Relaxed point defects in Sn2O3 (Iba2)

Each is one defect in a periodic cell, named by the atoms that it adds and removes. Nearby atoms may have rearranged, and its site needn't be the most stable one. Unless it was free, the lattice is the bulk crystal's, which may come from another functional.

One O vacancy (O47Sn32, charge -1, atomic moments summing to 0.5 μB), loosely relaxed in r2SCAN+rVV10:
79
Lattice="-2.8542 -10.0259 2.6426 11.4166 0 0 5.7083 0 10.5704" pbc="T T T"
Sn 4.73 -3.807 1.31
Sn 10.414 -3.809 1.305
Sn 7.446 -1.383 1.429
Sn 1.712 -1.399 1.454
O 3.466 -5.109 2.216
O 9.086 -5.023 2.189
O 0.594 -4.9 2.222
O 6.291 -4.913 2.193
O 2.289 -7.31 3.02
O 7.909 -7.313 2.981
O 5.195 -2.736 3.01
O 10.897 -2.673 2.977
O 5.078 -7.6 3.178
O 2.285 -2.472 3.191
O 7.978 -2.42 3.189
Sn 9.704 -6.336 3.834
Sn 3.812 -6.2 3.949
Sn 6.731 -3.87 3.937
Sn 0.951 -3.813 3.965
Sn 6.777 -8.62 4.059
Sn 3.966 -1.446 4.069
Sn 9.655 -1.398 4.071
Sn 1.473 -8.867 4.187
O 8.008 -5.162 4.809
O 5.103 -4.933 4.843
O 2.24 -5.102 4.861
O 10.799 -4.86 4.867
O 9.103 -7.363 5.639
O 3.384 -7.312 5.635
O 6.258 -2.751 5.625
O 11.945 -2.671 5.645
O 0.632 -7.641 5.762
O 6.276 -7.559 5.815
O 3.444 -2.472 5.832
O 9.131 -2.431 5.834
Sn 7.632 -6.207 6.548
Sn 1.872 -6.211 6.581
Sn 4.756 -3.858 6.584
Sn 10.44 -3.81 6.588
Sn 4.629 -8.6 6.704
Sn 10.354 -8.639 6.655
Sn 7.438 -1.426 6.716
Sn 13.199 -1.413 6.711
O 3.479 -5.142 7.492
O 9.189 -5.118 7.49
O 6.354 -4.915 7.483
O 12.039 -4.899 7.486
O 2.311 -7.321 8.273
O 7.992 -7.285 8.296
O 5.184 -2.716 8.26
O 10.874 -2.709 8.283
O 10.829 -7.569 8.43
O 5.115 -7.571 8.476
O 13.696 -2.46 8.465
O 7.982 -2.446 8.484
Sn 9.518 -6.207 9.225
Sn 6.668 -3.829 9.233
Sn 12.372 -3.818 9.233
Sn 12.489 -8.61 9.332
Sn 3.802 -6.218 9.256
Sn 15.372 -1.416 9.348
Sn 6.764 -8.56 9.412
Sn 9.645 -1.4 9.369
O 13.616 -5.138 10.118
O 5.063 -4.892 10.126
O 10.767 -4.892 10.132
O 7.944 -5.099 10.152
O 9.069 -7.313 10.92
O 6.22 -2.709 10.916
O 11.932 -2.694 10.916
O 3.396 -7.315 10.961
O 11.955 -7.555 11.071
O 9.12 -2.428 11.136
O 14.826 -2.439 11.091
O 6.253 -7.482 11.161
Sn 7.604 -6.171 11.9
Sn 13.287 -6.206 11.878
Sn 10.316 -8.61 11.974
Sn 4.689 -8.387 12.347

One O vacancy (O47Sn32, charge -3, atomic moments summing to 0.8 μB), loosely relaxed in r2SCAN+rVV10:
79
Lattice="-2.8542 -10.0259 2.6426 11.4166 0 0 5.7083 0 10.5704" pbc="T T T"
Sn 4.758 -3.842 1.321
Sn 10.46 -3.8 1.311
Sn 1.799 -1.461 1.419
Sn 7.492 -1.447 1.479
O 9.144 -5.048 2.113
O 3.501 -5.158 2.209
O 0.632 -4.874 2.206
O 6.331 -4.909 2.236
O 10.89 -2.619 2.938
O 2.373 -7.38 2.974
O 8.144 -7.267 3.01
O 5.209 -2.69 2.976
O 2.36 -2.498 3.143
O -0.498 -7.933 3.152
O 5.206 -7.546 3.226
O 8.016 -2.433 3.227
Sn 3.841 -6.23 3.972
Sn 9.808 -6.151 3.98
Sn 6.711 -3.805 3.975
Sn 1.189 -8.715 4.083
Sn 0.939 -3.704 4.081
Sn 3.966 -1.45 4.108
Sn 7.003 -8.54 4.162
Sn 9.848 -1.292 4.207
O 5.051 -4.862 4.844
O 2.249 -5.205 4.864
O 7.894 -5.091 4.929
O 11.856 -1.982 5.399
O 3.367 -7.407 5.632
O 6.128 -2.636 5.615
O 8.907 -7.533 5.65
O 0.551 -7.603 5.811
O 6.211 -7.516 5.843
O 3.317 -2.492 5.841
O 9.029 -2.226 5.882
Sn 10.391 -3.879 6.419
Sn 1.893 -6.253 6.594
Sn 7.597 -6.214 6.61
Sn 4.7 -3.818 6.591
Sn 4.634 -8.654 6.716
Sn 10.3 -8.647 6.705
Sn 7.351 -1.313 6.699
Sn 13.178 -1.225 6.748
O 3.506 -5.176 7.487
O 9.161 -5.196 7.539
O 12.095 -4.951 7.508
O 6.317 -4.886 7.485
O 10.844 -2.802 8.236
O 2.341 -7.363 8.275
O 7.988 -7.347 8.327
O 5.12 -2.727 8.29
O 7.92 -2.429 8.444
O 5.124 -7.594 8.483
O 10.829 -7.61 8.486
O 13.638 -2.446 8.462
Sn 12.351 -3.855 9.209
Sn 6.662 -3.83 9.224
Sn 3.814 -6.221 9.252
Sn 9.512 -6.232 9.257
Sn 9.651 -1.487 9.277
Sn 15.302 -1.411 9.324
Sn 6.78 -8.639 9.369
Sn 12.525 -8.629 9.387
O 13.621 -5.16 10.11
O 7.919 -5.128 10.146
O 5.076 -4.901 10.121
O 10.782 -4.938 10.156
O 3.391 -7.339 10.925
O 9.087 -7.325 10.947
O 6.248 -2.708 10.899
O 11.967 -2.743 10.924
O 6.279 -7.584 11.109
O 12.004 -7.569 11.137
O 9.147 -2.509 11.063
O 14.852 -2.433 11.084
Sn 4.622 -8.726 11.934
Sn 7.577 -6.2 11.908
Sn 13.338 -6.197 11.914
Sn 10.339 -8.58 12.07

One interstitial Sn atom (O48Sn33, charge +2), loosely relaxed in r2SCAN+rVV10:
81
Lattice="-2.8542 -10.0259 2.6426 11.4166 0 0 5.7083 0 10.5704" pbc="T T T"
Sn 4.723 -3.827 1.31
Sn 10.413 -3.826 1.294
Sn 1.706 -1.415 1.367
Sn 7.448 -1.395 1.428
O 3.472 -5.147 2.195
O 9.172 -5.125 2.207
O 0.581 -4.933 2.2
O 6.334 -4.859 2.211
O 2.39 -7.383 2.956
O 8.072 -7.337 2.965
O 10.855 -2.753 3
O 5.15 -2.693 2.998
O 2.217 -2.553 3.096
O -0.549 -7.572 3.175
O 5.149 -7.556 3.214
O 7.959 -2.387 3.215
Sn 3.836 -6.178 3.949
Sn 9.543 -6.208 3.936
Sn 0.93 -3.886 3.942
Sn 6.845 -8.623 3.995
Sn 6.68 -3.793 3.959
Sn 3.759 -1.543 3.977
Sn 1.101 -8.631 4.051
Sn 9.705 -1.41 4.058
O 2.227 -5.157 4.839
O 7.957 -5.1 4.825
O 10.82 -4.962 4.877
O 5.077 -4.848 4.853
O 3.427 -7.316 5.634
O 9.125 -7.286 5.64
O 11.978 -2.734 5.614
O 6.364 -7.486 5.735
O 6.279 -2.654 5.669
O 9.203 -2.529 5.799
O 3.43 -2.426 5.833
O 0.618 -7.642 5.852
Sn 4.808 -8.499 6.578
Sn 1.898 -6.231 6.592
Sn 7.645 -6.141 6.58
Sn 10.524 -3.863 6.606
Sn 4.731 -3.812 6.612
Sn 10.292 -8.621 6.698
Sn 7.694 -1.57 6.811
Sn 13.123 -1.418 6.755
O 3.493 -5.169 7.492
O 9.195 -5.079 7.51
O 6.343 -4.879 7.481
O 12.074 -4.929 7.515
Sn 2.863 -10.004 8.035
O 10.966 -2.676 8.242
O 2.279 -7.377 8.305
O 8.003 -7.274 8.267
O 5.201 -2.683 8.273
O 5.112 -7.637 8.458
O 10.783 -7.516 8.454
O 13.736 -2.482 8.463
O 8.066 -2.496 8.561
Sn 3.815 -6.236 9.242
Sn 6.654 -3.835 9.246
Sn 9.478 -6.157 9.256
Sn 12.406 -3.821 9.25
Sn 6.854 -8.612 9.373
Sn 9.804 -1.409 9.449
Sn 15.364 -1.414 9.366
Sn 12.294 -8.461 9.477
O 13.633 -5.145 10.139
O 5.057 -4.911 10.127
O 10.778 -4.881 10.13
O 7.918 -5.098 10.171
O 3.321 -7.356 10.906
O 9.013 -7.349 10.884
O 6.182 -2.698 10.901
O 11.887 -2.652 10.892
O 6.236 -7.564 11.09
O 14.801 -2.457 11.111
O 9.127 -2.439 11.143
O 11.879 -7.508 11.202
Sn 7.558 -6.218 11.885
Sn 13.291 -6.182 11.897
Sn 4.59 -8.612 11.996
Sn 10.148 -8.607 12.111

One interstitial Sn atom (O48Sn33, charge +4), loosely relaxed in r2SCAN+rVV10:
81
Lattice="-2.8542 -10.0259 2.6426 11.4166 0 0 5.7083 0 10.5704" pbc="T T T"
Sn 4.709 -3.798 1.274
Sn 10.384 -3.808 1.336
Sn 1.828 -1.318 1.295
Sn 7.461 -1.447 1.414
O 3.414 -5.123 2.193
O 9.019 -5.058 2.162
O 6.197 -4.919 2.24
O 0.637 -5.032 2.394
O 5.127 -2.636 2.947
O 7.687 -7.247 2.958
O 10.847 -2.743 3.03
O 2.17 -7.351 3.068
O 2.353 -2.233 3.136
O 4.919 -7.742 3.182
O -0.958 -7.44 3.176
O 7.944 -2.438 3.184
Sn 3.892 -6.176 3.897
Sn 9.047 -6.11 3.918
Sn 6.556 -3.733 3.947
Sn 1.092 -3.512 3.923
Sn 0.553 -6.479 3.972
Sn 6.682 -8.648 4.101
Sn 9.598 -1.424 4.102
Sn 4.056 -1.374 4.205
Sn 2.263 -9.086 4.62
O 2.027 -5.191 4.787
O 10.671 -5.072 4.782
O 4.946 -4.807 4.865
O 7.736 -5.006 4.962
O 3.325 -7.371 5.561
O 8.922 -7.292 5.597
O 11.858 -2.717 5.633
O 6.059 -2.559 5.598
O 0.694 -7.593 5.681
O 6.154 -7.515 5.828
O 3.275 -2.514 5.788
O 9.065 -2.512 5.81
Sn 10.17 -8.601 6.633
Sn 10.39 -3.861 6.574
Sn 1.927 -6.221 6.746
Sn 7.486 -6.205 6.683
Sn 4.684 -3.754 6.655
Sn 7.439 -1.401 6.724
Sn 13.075 -1.402 6.763
Sn 4.656 -8.593 6.868
O 3.509 -5.171 7.514
O 9.153 -5.147 7.478
O 12.021 -4.914 7.461
O 6.287 -4.83 7.527
O 10.903 -2.702 8.218
O 10.913 -7.55 8.321
O 2.447 -7.448 8.265
O 8.095 -7.393 8.255
O 5.166 -2.659 8.331
O 5.232 -7.536 8.539
O 13.708 -2.46 8.452
O 7.971 -2.404 8.485
Sn 9.595 -6.23 9.18
Sn 12.373 -3.805 9.212
Sn 12.491 -8.665 9.3
Sn 3.868 -6.222 9.313
Sn 6.677 -3.772 9.273
Sn 9.696 -1.395 9.298
Sn 6.899 -8.633 9.443
Sn 15.332 -1.361 9.352
O 13.616 -5.153 10.059
O 7.969 -5.117 10.063
O 10.801 -4.913 10.127
O 5.103 -4.898 10.21
O 9.066 -7.37 10.858
O 11.96 -2.725 10.914
O 11.893 -7.587 11.011
O 3.312 -7.323 10.953
O 6.312 -2.803 11.069
O 9.153 -2.433 11.053
O 14.852 -2.407 11.116
O 6.26 -7.533 11.16
Sn 7.641 -6.181 11.744
Sn 13.152 -6.184 11.781
Sn 10.302 -8.702 11.89
Sn 4.577 -8.61 11.981

One interstitial Sn atom (O48Sn33, charge -2), loosely relaxed in r2SCAN+rVV10:
81
Lattice="-2.8542 -10.0259 2.6426 11.4166 0 0 5.7083 0 10.5704" pbc="T T T"
Sn 4.722 -3.83 1.333
Sn 10.421 -3.84 1.276
Sn 1.743 -1.449 1.396
Sn 7.489 -1.366 1.366
O 3.462 -5.16 2.211
O 9.158 -5.117 2.186
O 0.57 -4.971 2.197
O 6.328 -4.872 2.21
O 2.307 -7.356 2.983
O 8.004 -7.291 2.995
O 10.804 -2.773 3.008
O 5.117 -2.675 2.999
O 2.202 -2.584 3.108
O -0.58 -7.58 3.168
O 5.104 -7.571 3.154
O 7.936 -2.388 3.157
Sn 9.52 -6.196 3.915
Sn 0.919 -3.887 3.935
Sn 3.783 -1.361 3.943
Sn 3.795 -6.232 3.968
Sn 6.632 -3.755 3.958
Sn 1.066 -8.653 4.08
Sn 6.764 -8.612 4.066
Sn 9.609 -1.408 4.076
O 7.963 -5.02 4.8
O 5.036 -4.887 4.835
O 2.201 -5.171 4.857
O 10.796 -4.948 4.868
O 3.341 -7.392 5.633
O 9.106 -7.238 5.621
O 11.984 -2.753 5.619
O 6.188 -2.683 5.642
O 6.33 -7.409 5.733
O 0.54 -7.601 5.833
O 3.378 -2.399 5.806
Sn 5.971 -0.494 5.801
O 9.195 -2.472 5.858
Sn 4.721 -8.762 6.474
Sn 7.605 -6.087 6.532
Sn 1.869 -6.26 6.611
Sn 4.693 -3.794 6.579
Sn 10.5 -3.819 6.604
Sn 10.231 -8.575 6.725
Sn 13.112 -1.389 6.72
Sn 8.225 -1.099 7.21
O 3.468 -5.171 7.471
O 9.166 -5.021 7.493
O 6.282 -4.897 7.477
O 12.06 -4.905 7.504
O 8.002 -7.17 8.232
O 2.237 -7.333 8.337
O 5.084 -2.796 8.33
O 10.952 -2.689 8.293
O 5.076 -7.722 8.388
O 10.779 -7.406 8.387
O 13.701 -2.431 8.467
O 8.049 -2.52 8.679
Sn 6.884 -8.584 9.228
Sn 3.839 -6.288 9.199
Sn 9.485 -6.114 9.23
Sn 6.647 -3.828 9.216
Sn 12.416 -3.822 9.248
Sn 12.309 -8.61 9.328
Sn 15.388 -1.378 9.31
Sn 9.943 -1.299 9.529
O 13.669 -5.129 10.135
O 5.085 -4.974 10.132
O 7.916 -5.098 10.177
O 10.796 -4.89 10.153
O 3.406 -7.325 10.936
O 9.084 -7.305 10.888
O 6.203 -2.74 10.93
O 11.931 -2.702 10.921
O 6.299 -7.618 11.04
O 11.978 -7.576 11.118
O 14.842 -2.447 11.077
O 9.16 -2.434 11.17
Sn 7.573 -6.239 11.87
Sn 13.292 -6.21 11.869
Sn 4.645 -8.644 11.957
Sn 10.266 -8.631 11.988

One interstitial Sn atom (O48Sn33, charge +3, atomic moments summing to 0.8 μB), loosely relaxed in r2SCAN+rVV10:
81
Lattice="-2.8542 -10.0259 2.6426 11.4166 0 0 5.7083 0 10.5704" pbc="T T T"
Sn 4.715 -3.832 1.293
Sn 10.41 -3.815 1.303
Sn 1.705 -1.394 1.354
Sn 7.438 -1.399 1.424
O 3.46 -5.134 2.191
O 9.174 -5.129 2.208
O 0.587 -4.905 2.205
O 6.321 -4.874 2.201
O 2.394 -7.387 2.946
O 8.083 -7.347 2.967
O 5.149 -2.704 2.989
O 10.852 -2.723 3.005
O 2.216 -2.493 3.122
O -0.542 -7.575 3.175
O 5.151 -7.555 3.209
O 7.946 -2.414 3.204
Sn 3.836 -6.172 3.932
Sn 9.551 -6.211 3.942
Sn 0.926 -3.862 3.948
Sn 6.679 -3.823 3.948
Sn 1.112 -8.629 4.044
Sn 6.841 -8.64 3.976
Sn 3.794 -1.579 4.002
Sn 9.648 -1.415 4.045
O 2.229 -5.143 4.828
O 7.952 -5.122 4.832
O 5.08 -4.861 4.855
O 10.807 -4.935 4.876
O 3.428 -7.308 5.621
O 9.137 -7.302 5.648
O 6.259 -2.657 5.643
O 11.966 -2.711 5.624
O 0.633 -7.617 5.835
O 6.369 -7.537 5.753
O 9.18 -2.493 5.82
O 3.429 -2.449 5.834
Sn 4.783 -8.456 6.606
Sn 1.903 -6.207 6.582
Sn 7.651 -6.162 6.589
Sn 4.74 -3.828 6.617
Sn 10.509 -3.85 6.613
Sn 10.349 -8.609 6.684
Sn 7.632 -1.591 6.812
Sn 13.144 -1.435 6.77
O 3.497 -5.171 7.494
O 9.2 -5.094 7.514
O 6.358 -4.878 7.48
O 12.069 -4.926 7.511
Sn 2.849 -9.998 8.03
O 10.97 -2.667 8.244
O 2.308 -7.389 8.277
O 8.015 -7.302 8.272
O 5.225 -2.672 8.256
O 5.124 -7.606 8.461
O 10.804 -7.553 8.475
O 13.75 -2.504 8.463
O 8.061 -2.468 8.558
Sn 12.403 -3.826 9.249
Sn 3.815 -6.222 9.254
Sn 9.487 -6.178 9.259
Sn 6.659 -3.834 9.254
Sn 6.835 -8.596 9.392
Sn 15.373 -1.42 9.365
Sn 12.352 -8.448 9.48
Sn 9.822 -1.393 9.458
O 13.622 -5.162 10.137
O 5.054 -4.898 10.131
O 10.781 -4.893 10.126
O 7.923 -5.103 10.165
O 3.303 -7.376 10.892
O 9.002 -7.358 10.887
O 6.175 -2.686 10.899
O 11.881 -2.65 10.887
O 6.218 -7.54 11.093
O 14.795 -2.452 11.111
O 9.119 -2.438 11.138
O 11.887 -7.541 11.203
Sn 7.551 -6.206 11.886
Sn 13.29 -6.192 11.904
Sn 4.587 -8.611 12
Sn 10.125 -8.622 12.121

One interstitial Sn atom (O48Sn33, charge +1, atomic moments summing to 0.6 μB), loosely relaxed in r2SCAN+rVV10:
81
Lattice="-2.8542 -10.0259 2.6426 11.4166 0 0 5.7083 0 10.5704" pbc="T T T"
Sn 4.726 -3.821 1.327
Sn 10.41 -3.833 1.287
Sn 1.703 -1.442 1.395
Sn 7.445 -1.387 1.428
O 3.485 -5.16 2.203
O 9.165 -5.115 2.211
O 0.571 -4.964 2.196
O 6.339 -4.845 2.221
O 2.395 -7.387 2.959
O 8.055 -7.328 2.967
O 10.863 -2.767 2.99
O 5.167 -2.663 2.996
O 2.233 -2.619 3.08
O -0.564 -7.594 3.17
O 5.154 -7.557 3.212
O 7.973 -2.385 3.2
Sn 9.538 -6.212 3.926
Sn 0.941 -3.91 3.932
Sn 3.757 -1.455 3.91
Sn 1.097 -8.639 4.048
Sn 6.845 -8.614 4.023
Sn 3.845 -6.189 3.965
Sn 6.681 -3.764 3.972
Sn 9.717 -1.423 4.052
O 2.233 -5.176 4.847
O 7.949 -5.098 4.814
O 10.832 -4.987 4.866
O 5.071 -4.828 4.85
O 3.429 -7.338 5.644
O 9.107 -7.287 5.626
O 12.012 -2.768 5.613
Sn 5.707 -0.023 5.6
O 6.338 -7.47 5.741
O 6.314 -2.651 5.701
O 0.605 -7.64 5.838
O 9.229 -2.586 5.754
O 3.471 -2.35 5.818
Sn 4.793 -8.556 6.593
Sn 1.9 -6.249 6.598
Sn 7.628 -6.131 6.57
Sn 10.542 -3.884 6.593
Sn 4.725 -3.785 6.602
Sn 10.279 -8.606 6.7
Sn 13.129 -1.409 6.726
Sn 7.783 -1.548 6.816
O 3.491 -5.164 7.483
O 9.184 -5.066 7.495
O 6.322 -4.879 7.479
O 12.081 -4.936 7.516
O 10.949 -2.694 8.241
O 2.262 -7.364 8.324
O 7.98 -7.238 8.269
O 5.164 -2.701 8.296
O 10.765 -7.447 8.417
O 5.094 -7.659 8.471
O 13.722 -2.469 8.451
O 8.058 -2.517 8.571
Sn 3.809 -6.239 9.236
Sn 9.463 -6.127 9.25
Sn 6.642 -3.839 9.239
Sn 12.4 -3.817 9.247
Sn 6.864 -8.617 9.354
Sn 9.79 -1.419 9.444
Sn 15.351 -1.4 9.359
Sn 12.234 -8.46 9.453
O 13.637 -5.127 10.14
O 5.057 -4.924 10.127
O 10.773 -4.869 10.138
O 7.91 -5.09 10.18
O 3.348 -7.319 10.931
O 9.033 -7.336 10.881
O 6.182 -2.715 10.903
O 11.893 -2.65 10.894
O 6.258 -7.583 11.088
O 9.131 -2.442 11.147
O 14.804 -2.449 11.109
O 11.888 -7.498 11.194
Sn 7.57 -6.227 11.885
Sn 13.287 -6.173 11.894
Sn 4.597 -8.623 11.972
Sn 10.164 -8.603 12.102

One interstitial Sn atom (O48Sn33, charge -1, atomic moments summing to 0.6 μB), loosely relaxed in r2SCAN+rVV10:
81
Lattice="-2.8542 -10.0259 2.6426 11.4166 0 0 5.7083 0 10.5704" pbc="T T T"
Sn 4.717 -3.832 1.328
Sn 10.416 -3.843 1.28
Sn 1.725 -1.444 1.38
Sn 7.465 -1.388 1.403
O 3.465 -5.164 2.203
O 9.155 -5.122 2.191
O 0.565 -4.973 2.197
O 6.329 -4.865 2.203
O 2.318 -7.359 2.978
O 8.005 -7.296 2.988
O 10.805 -2.782 3.009
O 5.128 -2.681 2.99
O 2.199 -2.593 3.09
O -0.585 -7.59 3.163
O 5.112 -7.578 3.17
O 7.935 -2.392 3.186
Sn 9.526 -6.199 3.916
Sn 0.92 -3.89 3.933
Sn 3.774 -1.363 3.889
Sn 3.796 -6.229 3.96
Sn 6.632 -3.771 3.96
Sn 1.066 -8.649 4.074
Sn 6.792 -8.604 4.051
Sn 9.635 -1.418 4.072
O 7.955 -5.047 4.802
O 5.043 -4.9 4.832
O 2.203 -5.17 4.852
O 10.793 -4.946 4.871
O 3.356 -7.375 5.638
O 9.088 -7.257 5.612
O 11.991 -2.75 5.618
O 6.233 -2.722 5.662
Sn 5.968 -0.564 5.698
O 0.544 -7.608 5.834
O 6.31 -7.454 5.751
O 3.418 -2.376 5.791
O 9.199 -2.439 5.864
Sn 7.602 -6.098 6.536
Sn 4.72 -8.661 6.568
Sn 1.861 -6.248 6.602
Sn 4.701 -3.802 6.57
Sn 10.494 -3.811 6.6
Sn 10.226 -8.59 6.714
Sn 13.142 -1.399 6.707
Sn 8.19 -1.109 7.229
O 3.463 -5.161 7.465
O 9.172 -5.033 7.486
O 6.278 -4.914 7.482
O 12.047 -4.907 7.501
O 8.018 -7.187 8.225
O 2.245 -7.316 8.329
O 5.098 -2.772 8.31
O 10.958 -2.677 8.279
O 5.087 -7.687 8.436
O 10.784 -7.451 8.409
O 13.711 -2.444 8.456
O 8.06 -2.523 8.688
Sn 3.824 -6.253 9.208
Sn 9.491 -6.119 9.228
Sn 6.646 -3.83 9.213
Sn 12.41 -3.819 9.237
Sn 6.904 -8.578 9.266
Sn 12.331 -8.562 9.345
Sn 15.373 -1.403 9.339
Sn 9.971 -1.311 9.549
O 13.658 -5.12 10.137
O 5.076 -4.954 10.129
O 10.792 -4.88 10.144
O 7.914 -5.104 10.169
O 3.388 -7.322 10.928
O 9.074 -7.314 10.882
O 6.185 -2.732 10.92
O 11.904 -2.673 10.898
O 6.293 -7.609 11.053
O 11.958 -7.558 11.127
O 14.814 -2.458 11.093
O 9.162 -2.42 11.173
Sn 4.635 -8.635 11.95
Sn 7.574 -6.231 11.87
Sn 13.287 -6.2 11.869
Sn 10.254 -8.622 12.001

One interstitial O atom (O49Sn32, charge +2), loosely relaxed in r2SCAN+rVV10:
81
Lattice="-2.8542 -10.0259 2.6426 11.4166 0 0 5.7083 0 10.5704" pbc="T T T"
Sn 4.693 -3.834 1.297
Sn 10.424 -3.783 1.303
Sn 1.754 -1.393 1.435
Sn 7.386 -1.402 1.381
O 3.451 -5.154 2.214
O 9.186 -5.108 2.189
O 6.264 -4.959 2.208
O 0.602 -4.805 2.251
O 2.319 -7.354 2.992
O 8.053 -7.296 2.994
O 5.122 -2.761 3.002
O 10.848 -2.519 3.007
O 7.896 -2.625 3.075
O 5.136 -7.625 3.199
O -0.559 -7.531 3.178
O 2.26 -2.442 3.2
Sn 3.807 -6.26 3.935
Sn 9.553 -6.163 3.934
Sn 6.862 -8.626 4.006
Sn 6.561 -3.914 3.953
Sn 1.017 -3.809 4.013
Sn 1.059 -8.638 4.059
Sn 9.368 -1.769 4.089
Sn 3.952 -1.432 4.096
O 8.413 -0.056 4.289
O 7.965 -5.058 4.843
O 10.754 -4.781 4.825
O 2.221 -5.231 4.877
O 5.042 -4.983 4.896
O 3.43 -7.507 5.649
O 9.167 -7.224 5.649
O 6.219 -2.732 5.617
O 11.949 -2.663 5.648
O 0.602 -7.599 5.835
O 6.408 -7.462 5.759
O 3.398 -2.52 5.822
O 9.134 -2.359 5.943
Sn 1.887 -6.258 6.645
Sn 7.706 -6.104 6.606
Sn 4.738 -3.838 6.622
Sn 10.498 -3.788 6.638
Sn 10.312 -8.582 6.736
Sn 4.889 -8.244 6.77
Sn 7.275 -1.363 6.823
Sn 13.211 -1.408 6.754
O 3.548 -5.237 7.481
O 9.229 -5.056 7.547
O 6.35 -4.911 7.516
O 12.09 -4.883 7.498
O 8.084 -7.309 8.249
O 2.4 -7.387 8.286
O 5.238 -2.664 8.254
O 10.936 -2.672 8.296
O 10.893 -7.537 8.474
O 8.001 -2.455 8.485
O 13.754 -2.481 8.487
O 5.197 -7.623 8.599
Sn 3.831 -6.214 9.297
Sn 9.549 -6.209 9.265
Sn 6.698 -3.816 9.264
Sn 12.404 -3.815 9.255
Sn 12.52 -8.633 9.38
Sn 9.657 -1.405 9.368
Sn 15.399 -1.402 9.374
Sn 7.049 -8.628 9.523
O 13.643 -5.137 10.141
O 5.078 -4.875 10.142
O 10.798 -4.909 10.148
O 7.944 -5.123 10.17
O 8.985 -7.397 10.882
O 3.344 -7.343 10.936
O 6.2 -2.67 10.929
O 11.912 -2.719 10.925
O 11.955 -7.584 11.125
O 6.24 -7.513 11.128
O 9.102 -2.462 11.112
O 14.813 -2.421 11.124
Sn 7.547 -6.174 11.915
Sn 13.273 -6.208 11.879
Sn 4.607 -8.604 12.009
Sn 10.286 -8.639 11.989

One interstitial O atom (O49Sn32, charge -2), loosely relaxed in r2SCAN+rVV10:
81
Lattice="-2.8542 -10.0259 2.6426 11.4166 0 0 5.7083 0 10.5704" pbc="T T T"
Sn 10.445 -3.83 1.303
Sn 4.733 -3.802 1.37
Sn 1.791 -1.471 1.534
Sn 7.452 -1.409 1.452
O 3.501 -5.163 2.231
O 9.177 -5.114 2.212
O 0.586 -4.975 2.206
O 6.341 -4.873 2.235
O 2.313 -7.328 3.01
O 8.011 -7.299 3.003
O 10.891 -2.746 2.994
O 5.266 -2.598 3.005
O 2.303 -2.625 3.136
O -0.587 -7.585 3.18
O 5.114 -7.583 3.186
O 8.037 -2.43 3.195
Sn 9.528 -6.204 3.947
Sn 0.98 -3.87 3.936
Sn 3.824 -6.244 4.007
Sn 6.701 -3.784 3.967
Sn 1.083 -8.628 4.087
Sn 9.723 -1.379 4.065
Sn 4.189 -1.115 4.103
Sn 6.779 -8.556 4.163
O 7.993 -5.057 4.848
O 5.049 -4.854 4.826
O 2.23 -5.166 4.88
O 10.807 -4.924 4.86
O 5.827 -0.104 4.896
O 9.085 -7.295 5.635
O 12.014 -2.763 5.646
O 3.291 -7.433 5.656
O 6.266 -7.374 5.744
O 6.363 -2.832 5.742
O 0.515 -7.589 5.831
O 9.189 -2.392 5.83
O 3.575 -2.309 5.823
Sn 1.842 -6.233 6.606
Sn 7.587 -6.151 6.58
Sn 4.741 -3.81 6.594
Sn 10.454 -3.803 6.583
Sn 4.439 -8.901 6.7
Sn 10.251 -8.636 6.722
Sn 13.23 -1.417 6.653
Sn 7.43 -1.348 6.691
O 3.466 -5.136 7.463
O 9.178 -5.093 7.496
O 12.015 -4.907 7.507
O 6.28 -4.942 7.551
O 7.989 -7.269 8.281
O 5.159 -2.717 8.306
O 10.873 -2.715 8.294
O 4.987 -7.709 8.446
O 2.21 -7.225 8.353
O 13.694 -2.464 8.447
O 10.793 -7.577 8.467
O 7.98 -2.483 8.478
Sn 3.809 -6.218 9.215
Sn 9.515 -6.189 9.24
Sn 6.668 -3.823 9.249
Sn 12.368 -3.82 9.248
Sn 6.743 -8.613 9.27
Sn 12.495 -8.632 9.341
Sn 9.61 -1.435 9.345
Sn 15.345 -1.414 9.356
O 5.069 -4.92 10.132
O 7.933 -5.122 10.159
O 13.662 -5.083 10.157
O 10.776 -4.895 10.165
O 3.381 -7.299 10.932
O 9.098 -7.317 10.928
O 6.249 -2.726 10.946
O 11.949 -2.719 10.94
O 6.281 -7.59 11.076
O 11.984 -7.536 11.116
O 9.149 -2.459 11.124
O 14.845 -2.445 11.121
Sn 7.601 -6.229 11.886
Sn 13.299 -6.187 11.885
Sn 4.611 -8.616 11.977
Sn 10.347 -8.601 11.986
